Relaxed structures from a DFT study of CN adsorbed on Al/Ni-terminated NiAl(110) precovered with 6.4 CN per nm²

They can include metastable forms and reference structures, such as a clean host or a free molecule. Learned potentials proposed many of the starting structures, and made any amorphous part.

A slab (Al32C7N7Ni32), relaxed in rev-vdW-DF2 with the first 32 atoms held:
78
Lattice="9.9787 0 0 -3.3262 9.408 0 0 0 22.5" pbc="T T F"
Ni 0 0 6
Al 2.495 0 6
Ni 4.989 0 6
Al 7.484 0 6
Al -0.832 2.352 6
Ni 1.663 2.352 6
Al 4.158 2.352 6
Ni 6.652 2.352 6
Ni -1.663 4.704 6
Al 0.832 4.704 6
Ni 3.326 4.704 6
Al 5.821 4.704 6
Al -2.495 7.056 6
Ni 0 7.056 6
Al 2.495 7.056 6
Ni 4.989 7.056 6
Al 0.832 1.176 8.037
Ni 3.326 1.176 8.037
Al 5.821 1.176 8.037
Ni 8.316 1.176 8.037
Ni 0 3.528 8.037
Al 2.495 3.528 8.037
Ni 4.989 3.528 8.037
Al 7.484 3.528 8.037
Al -0.832 5.88 8.037
Ni 1.663 5.88 8.037
Al 4.158 5.88 8.037
Ni 6.653 5.88 8.037
Ni -1.663 8.232 8.037
Al 0.832 8.232 8.037
Ni 3.326 8.232 8.037
Al 5.821 8.232 8.037
Al 4.14 2.327 9.997
Al 9.137 2.32 9.995
Al 0.825 4.718 10.032
Al 5.814 4.697 9.963
Al -2.464 7.083 10.021
Al 2.513 7.076 9.987
Al 4.182 9.397 10.022
Al 2.509 0.001 10.059
Ni 6.63 2.31 10.142
Ni 3.3 4.677 10.113
Ni 8.312 4.706 10.089
Ni 5.01 7.076 10.108
Ni 0.028 0.01 10.214
Ni 1.627 2.34 10.177
Ni 0.042 7.085 10.178
Ni 1.666 9.401 10.207
Ni 4.963 3.524 11.84
Ni 6.67 5.874 11.844
Ni -0.002 3.469 11.907
Ni 1.673 5.978 11.927
Ni 8.279 1.186 11.986
Ni 3.283 1.29 12.005
Ni -1.694 8.268 12.038
Ni 3.3 8.275 11.983
Al 7.551 3.474 12.101
Al 4.074 5.95 12.067
Al -0.865 5.953 12.186
Al 5.911 1.15 12.264
Al 2.462 3.526 12.251
Al 0.899 8.241 12.305
Al 5.893 8.179 12.258
Al 0.899 1.165 12.354
C 5.349 5.022 13.252
N 6.356 4.325 13.357
C -0.51 4.242 13.516
C 9.113 1.227 13.635
C 4.223 1.551 13.562
C 2.134 5.245 13.565
C 4.153 8.026 13.597
C -0.812 8.201 13.652
N 5.244 1.578 14.184
N 2.499 4.315 14.216
N -0.927 5.158 14.156
N 0.131 1.23 14.29
N 5.138 7.875 14.254
N 0.202 8.147 14.281

A slab (Al32C7N7Ni32), relaxed in rev-vdW-DF2 with the first 32 atoms held:
78
Lattice="9.9787 0 0 -3.3262 9.408 0 0 0 22.5" pbc="T T F"
Ni 0 0 6
Al 2.495 0 6
Ni 4.989 0 6
Al 7.484 0 6
Al -0.832 2.352 6
Ni 1.663 2.352 6
Al 4.158 2.352 6
Ni 6.652 2.352 6
Ni -1.663 4.704 6
Al 0.832 4.704 6
Ni 3.326 4.704 6
Al 5.821 4.704 6
Al -2.495 7.056 6
Ni 0 7.056 6
Al 2.495 7.056 6
Ni 4.989 7.056 6
Al 0.832 1.176 8.037
Ni 3.326 1.176 8.037
Al 5.821 1.176 8.037
Ni 8.316 1.176 8.037
Ni 0 3.528 8.037
Al 2.495 3.528 8.037
Ni 4.989 3.528 8.037
Al 7.484 3.528 8.037
Al -0.832 5.88 8.037
Ni 1.663 5.88 8.037
Al 4.158 5.88 8.037
Ni 6.653 5.88 8.037
Ni -1.663 8.232 8.037
Al 0.832 8.232 8.037
Ni 3.326 8.232 8.037
Al 5.821 8.232 8.037
Al 7.495 0.052 10.027
Al 4.157 2.338 10.017
Al 9.119 2.344 10.014
Al 0.799 4.684 10.016
Al 5.802 4.734 9.993
Al 2.493 7.059 10.006
Al 7.479 7.059 10.01
Al -0.831 9.404 9.989
Ni 4.985 0.01 10.14
Ni 1.684 2.349 10.123
Ni 3.282 4.699 10.139
Ni 0.007 7.035 10.139
Ni 5.002 7.086 10.137
Ni 6.639 9.379 10.131
Ni 6.629 2.404 10.181
Ni 8.273 4.696 10.189
Ni -0.045 3.44 11.921
Ni 4.999 3.545 11.913
Ni 1.635 5.856 11.914
Ni -1.691 8.279 11.943
Ni 3.369 8.31 11.873
Ni 3.232 1.182 11.981
Ni 6.659 5.908 11.979
Al 0.836 1.148 12.107
Ni 8.399 1.187 12.07
Al 4.251 5.819 12.138
Al 5.92 1.186 12.223
Al -0.946 5.969 12.201
Al 0.734 8.301 12.174
Al 2.577 3.458 12.25
Al 7.386 3.646 12.298
Al 5.773 8.326 12.32
C 0.293 4.941 13.342
C 3.011 6.824 13.285
N 2.025 7.54 13.377
N 1.255 4.191 13.47
C 4.168 1.023 13.564
C 8.187 2.119 13.637
C 6.214 6.628 13.624
C 4.475 3.941 13.662
C -1.086 7.937 13.678
N 5.203 0.968 14.157
N 7.843 3.093 14.242
N 5.845 7.554 14.28
N 4.116 4.211 14.752
N -0.69 7.732 14.769

A slab (Al32C7N7Ni32), relaxed in rev-vdW-DF2 with the first 32 atoms held:
78
Lattice="9.9787 0 0 -3.3262 9.408 0 0 0 22.5" pbc="T T F"
Ni 0 0 6
Al 2.495 0 6
Ni 4.989 0 6
Al 7.484 0 6
Al -0.832 2.352 6
Ni 1.663 2.352 6
Al 4.158 2.352 6
Ni 6.652 2.352 6
Ni -1.663 4.704 6
Al 0.832 4.704 6
Ni 3.326 4.704 6
Al 5.821 4.704 6
Al -2.495 7.056 6
Ni 0 7.056 6
Al 2.495 7.056 6
Ni 4.989 7.056 6
Al 0.832 1.176 8.037
Ni 3.326 1.176 8.037
Al 5.821 1.176 8.037
Ni 8.316 1.176 8.037
Ni 0 3.528 8.037
Al 2.495 3.528 8.037
Ni 4.989 3.528 8.037
Al 7.484 3.528 8.037
Al -0.832 5.88 8.037
Ni 1.663 5.88 8.037
Al 4.158 5.88 8.037
Ni 6.653 5.88 8.037
Ni -1.663 8.232 8.037
Al 0.832 8.232 8.037
Ni 3.326 8.232 8.037
Al 5.821 8.232 8.037
Al 4.125 2.333 9.969
Al 9.124 2.373 10.014
Al 0.805 4.723 10.018
Al 5.839 4.695 10.002
Al -2.47 7.071 10.032
Al 2.514 7.063 10.03
Al -0.856 9.405 10.02
Al 4.168 9.399 9.98
Ni 9.96 0.015 10.146
Ni 6.623 2.338 10.132
Ni 1.613 2.353 10.144
Ni 3.329 4.704 10.099
Ni 5.018 7.046 10.131
Ni -1.657 4.74 10.159
Ni 0.015 7.072 10.216
Ni 1.651 9.38 10.171
Ni 4.931 3.502 11.84
Ni 3.284 1.186 11.878
Ni 8.242 1.217 11.947
Ni 1.645 5.929 11.938
Ni 3.391 8.282 11.906
Ni -0.035 3.53 11.999
Ni 6.637 5.873 11.964
Ni -1.625 8.249 12.021
Al 2.366 3.615 12.116
Al 5.84 1.126 12.165
Al 0.72 1.287 12.23
Al 7.511 3.467 12.186
Al 4.233 5.857 12.174
Al 5.941 8.131 12.162
Al -0.89 5.988 12.314
Al 0.845 8.228 12.333
C 3.644 2.71 13.316
C 7.978 0.088 13.357
N 4.625 1.974 13.397
C 6.555 4.884 13.511
C 2.559 5.847 13.543
C -0.231 4.368 13.625
C -1.845 9.177 13.59
N 4.829 8.399 13.844
N 6.78 3.878 14.115
N 1.131 0.744 14.189
N 3.57 5.746 14.169
C 1.272 8.555 14.219
N -0.509 5.341 14.258
N 1.625 8.797 15.306

A slab (Al32C7N7Ni32), relaxed in rev-vdW-DF2 with the first 32 atoms held:
78
Lattice="9.9787 0 0 -3.3262 9.408 0 0 0 22.5" pbc="T T F"
Ni 0 0 6
Al 2.495 0 6
Ni 4.989 0 6
Al 7.484 0 6
Al -0.832 2.352 6
Ni 1.663 2.352 6
Al 4.158 2.352 6
Ni 6.652 2.352 6
Ni -1.663 4.704 6
Al 0.832 4.704 6
Ni 3.326 4.704 6
Al 5.821 4.704 6
Al -2.495 7.056 6
Ni 0 7.056 6
Al 2.495 7.056 6
Ni 4.989 7.056 6
Al 0.832 1.176 8.037
Ni 3.326 1.176 8.037
Al 5.821 1.176 8.037
Ni 8.316 1.176 8.037
Ni 0 3.528 8.037
Al 2.495 3.528 8.037
Ni 4.989 3.528 8.037
Al 7.484 3.528 8.037
Al -0.832 5.88 8.037
Ni 1.663 5.88 8.037
Al 4.158 5.88 8.037
Ni 6.653 5.88 8.037
Ni -1.663 8.232 8.037
Al 0.832 8.232 8.037
Ni 3.326 8.232 8.037
Al 5.821 8.232 8.037
Al 2.514 -0.001 9.996
Al 7.505 0.021 10.001
Al 4.155 2.344 10.022
Al 9.145 2.342 9.992
Al 0.813 4.674 10.036
Al 5.815 4.721 9.992
Al 7.481 7.049 10.019
Al 2.502 7.059 9.991
Ni 4.979 0.007 10.133
Ni 6.636 2.386 10.149
Ni 3.297 4.702 10.143
Ni 0.018 7.038 10.142
Ni 5.01 7.061 10.128
Ni 1.664 2.327 10.201
Ni 8.294 4.686 10.189
Ni -3.284 9.395 10.156
Ni 8.305 1.171 11.943
Ni -0.071 3.432 11.949
Ni 5.021 3.547 11.942
Ni 1.677 5.894 11.905
Ni -1.65 8.257 11.943
Ni 3.363 8.302 11.864
Ni 3.293 1.187 12.006
Ni 6.68 5.85 12
Al 4.266 5.824 12.147
Al 0.903 1.092 12.243
Al 5.886 1.177 12.201
Al 2.596 3.465 12.23
Al 7.397 3.566 12.25
Al -0.929 5.95 12.193
Al 0.755 8.294 12.191
Al 5.776 8.309 12.229
C 0.367 5.011 13.349
C 3.05 6.852 13.305
N 2.06 7.561 13.404
C -0.473 1.903 13.461
N 1.352 4.297 13.456
C 4.215 1.031 13.608
N 8.496 2.595 13.576
C 6.241 6.661 13.606
C 4.516 3.967 13.691
C -1.067 7.958 13.693
N 5.254 1.005 14.195
N 5.868 7.622 14.208
N 4.198 4.253 14.789
N -0.683 7.77 14.791

A slab (Al32C7N7Ni32), relaxed in rev-vdW-DF2 with the first 32 atoms held:
78
Lattice="9.9787 0 0 -3.3262 9.408 0 0 0 22.5" pbc="T T F"
Ni 0 0 6
Al 2.495 0 6
Ni 4.989 0 6
Al 7.484 0 6
Al -0.832 2.352 6
Ni 1.663 2.352 6
Al 4.158 2.352 6
Ni 6.652 2.352 6
Ni -1.663 4.704 6
Al 0.832 4.704 6
Ni 3.326 4.704 6
Al 5.821 4.704 6
Al -2.495 7.056 6
Ni 0 7.056 6
Al 2.495 7.056 6
Ni 4.989 7.056 6
Al 0.832 1.176 8.037
Ni 3.326 1.176 8.037
Al 5.821 1.176 8.037
Ni 8.316 1.176 8.037
Ni 0 3.528 8.037
Al 2.495 3.528 8.037
Ni 4.989 3.528 8.037
Al 7.484 3.528 8.037
Al -0.832 5.88 8.037
Ni 1.663 5.88 8.037
Al 4.158 5.88 8.037
Ni 6.653 5.88 8.037
Ni -1.663 8.232 8.037
Al 0.832 8.232 8.037
Ni 3.326 8.232 8.037
Al 5.821 8.232 8.037
Al 7.496 0.007 10.03
Al 4.17 2.349 9.982
Al 9.128 2.354 10.02
Al 0.811 4.696 9.975
Al 5.806 4.722 10.026
Al 2.519 7.06 10.008
Al 7.458 7.074 10.021
Al -0.836 9.393 9.996
Ni 4.996 0.007 10.136
Ni 1.635 2.321 10.147
Ni 6.651 2.365 10.132
Ni 3.305 4.689 10.145
Ni 8.283 4.711 10.148
Ni 0.009 7.061 10.103
Ni -0.001 0.009 10.218
Ni 4.99 7.081 10.175
Ni 3.263 1.221 11.881
Ni -0.014 3.547 11.878
Ni 4.988 3.543 11.941
Ni 1.629 5.881 11.851
Ni -1.679 8.285 11.948
Ni 8.348 1.188 12.001
Ni 6.644 5.889 12.009
Ni 3.293 8.264 11.989
Al -0.933 5.977 12.121
Al 5.936 1.132 12.161
Al 2.527 3.482 12.153
Al 7.412 3.647 12.232
Al 4.213 5.782 12.2
Al 0.904 8.245 12.17
Al 5.747 8.332 12.312
Al 0.804 1.167 12.38
C 4.174 1.99 13.268
C 0.357 5.081 13.32
N 1.316 4.316 13.406
C 8.314 2.185 13.544
C 3.234 7.227 13.501
C 6.438 6.732 13.63
C -0.755 8.27 13.552
N 5.272 2.239 13.741
N 8.054 3.187 14.143
N 3.472 6.215 14.095
N 0.272 8.257 14.16
C 1.09 1.435 14.303
N 6.138 7.702 14.257
N 1.312 1.619 15.434

A slab (Al32C6N6Ni32), relaxed in rev-vdW-DF2 with the first 32 atoms held:
76
Lattice="9.9787 0 0 -3.3262 9.408 0 0 0 22.5" pbc="T T F"
Ni 0 0 6
Al 2.495 0 6
Ni 4.989 0 6
Al 7.484 0 6
Al -0.832 2.352 6
Ni 1.663 2.352 6
Al 4.158 2.352 6
Ni 6.652 2.352 6
Ni -1.663 4.704 6
Al 0.832 4.704 6
Ni 3.326 4.704 6
Al 5.821 4.704 6
Al -2.495 7.056 6
Ni 0 7.056 6
Al 2.495 7.056 6
Ni 4.989 7.056 6
Al 0.832 1.176 8.037
Ni 3.326 1.176 8.037
Al 5.821 1.176 8.037
Ni 8.316 1.176 8.037
Ni 0 3.528 8.037
Al 2.495 3.528 8.037
Ni 4.989 3.528 8.037
Al 7.484 3.528 8.037
Al -0.832 5.88 8.037
Ni 1.663 5.88 8.037
Al 4.158 5.88 8.037
Ni 6.653 5.88 8.037
Ni -1.663 8.232 8.037
Al 0.832 8.232 8.037
Ni 3.326 8.232 8.037
Al 5.821 8.232 8.037
Al 4.166 2.346 10.018
Al 9.142 2.325 10.003
Ni -1.642 4.715 10.04
Al 0.829 4.724 10.043
Al 5.808 4.685 9.98
Al -2.473 7.071 10.025
Al 2.518 7.067 10.001
Al 4.177 9.392 10.026
Ni 6.646 2.295 10.09
Ni 3.294 4.653 10.11
Ni 4.998 7.091 10.055
Al -0.827 9.404 10.058
Ni 0.016 -0.001 10.2
Ni 1.635 2.353 10.169
Ni 0.036 7.081 10.183
Ni 1.653 9.402 10.198
Ni 6.622 5.828 11.842
Ni -0.02 3.48 11.919
Ni 1.687 5.988 11.944
Ni 8.267 1.205 11.978
Ni 3.278 1.295 11.983
Ni 5.013 3.608 11.952
Al 7.468 3.553 12.041
Al 4.185 5.879 12.043
Ni -1.715 8.243 12.033
Ni 3.3 8.261 11.998
Al 5.915 1.151 12.193
Al -0.901 5.935 12.177
Al 5.874 8.153 12.229
Al 0.87 1.161 12.317
Al 2.45 3.547 12.258
Al 0.9 8.249 12.307
C 4.266 1.987 13.355
C -0.579 4.231 13.521
C 9.101 1.19 13.627
C 2.154 5.266 13.581
C 4.162 7.902 13.587
C -0.82 8.286 13.642
N 5.331 2.318 13.84
N 2.55 4.359 14.249
N -1.053 5.122 14.162
N 5.137 7.673 14.241
N 0.121 1.174 14.28
N 0.199 8.303 14.266
